Relaxed point defects in GaN (P63mc)

Each is one defect in a periodic cell, named by the atoms that it adds and removes. Nearby atoms may have rearranged, and its site needn't be the most stable one. Unless it was free, the lattice is the bulk crystal's, which may come from another functional.

One interstitial Li atom (Ga36LiN36), relaxed in r2SCAN with the lattice free:
73
Lattice="4.7933 8.3023 0 4.7933 -8.3023 0 0 0 -10.4173" pbc="T T T"
N 3.196 -3.692 -8.455
N 6.394 -3.692 -8.455
N 4.795 -0.923 -8.455
N 3.232 1.864 -8.487
N 6.357 1.864 -8.487
N 4.795 4.57 -8.487
N 4.795 -6.471 -8.445
N 1.589 -0.917 -8.445
N 8.001 -0.917 -8.445
Ga 1.675 0.965 -7.89
Ga 7.915 0.965 -7.89
Ga 4.795 6.369 -7.89
Ga 4.795 -4.612 -7.814
Ga 3.198 -1.847 -7.814
Ga 6.391 -1.847 -7.814
Ga 4.795 0.915 -7.816
Ga 3.192 3.692 -7.816
Ga 6.398 3.692 -7.816
Li 0.002 -0.001 -6.584
N 4.795 -4.597 -5.853
N 3.212 -1.855 -5.853
N 6.378 -1.855 -5.853
N 1.571 0.905 -5.872
N 4.795 0.919 -5.859
N 8.018 0.905 -5.872
N 3.195 3.69 -5.859
N 6.394 3.69 -5.859
N 4.795 6.488 -5.872
Ga 3.197 -3.691 -5.203
Ga 6.392 -3.691 -5.203
Ga 4.795 -0.924 -5.203
Ga 3.192 1.841 -5.217
Ga 6.397 1.841 -5.217
Ga 4.795 4.617 -5.217
Ga 4.795 -6.385 -5.149
Ga 1.663 -0.96 -5.149
Ga 7.927 -0.96 -5.149
N 3.192 1.841 -3.262
N 6.397 1.841 -3.262
N 4.795 4.617 -3.262
N 4.795 -6.451 -3.221
N 3.2 -3.689 -3.247
N 6.39 -3.689 -3.247
N 1.605 -0.927 -3.221
N 4.795 -0.927 -3.247
N 7.984 -0.927 -3.221
Ga 4.795 -4.602 -2.586
Ga 3.207 -1.852 -2.586
Ga 6.383 -1.852 -2.586
Ga 1.604 0.924 -2.594
Ga 4.795 0.919 -2.621
Ga 7.986 0.924 -2.594
Ga 3.195 3.69 -2.621
Ga 6.394 3.69 -2.621
Ga 4.795 6.451 -2.594
N 4.795 0.917 -0.663
N 3.193 3.691 -0.663
N 6.396 3.691 -0.663
N 4.795 -4.612 -0.632
N 3.199 -1.847 -0.632
N 6.391 -1.847 -0.632
N 1.601 0.923 -0.636
N 7.988 0.923 -0.636
N 4.795 6.454 -0.636
Ga 4.795 -6.457 -0.005
Ga 3.195 -3.692 0.001
Ga 6.395 -3.692 0.001
Ga 1.6 -0.924 -0.005
Ga 4.795 -0.921 0.001
Ga 7.989 -0.924 -0.005
Ga 3.209 1.851 -0.034
Ga 6.381 1.851 -0.034
Ga 4.795 4.597 -0.034
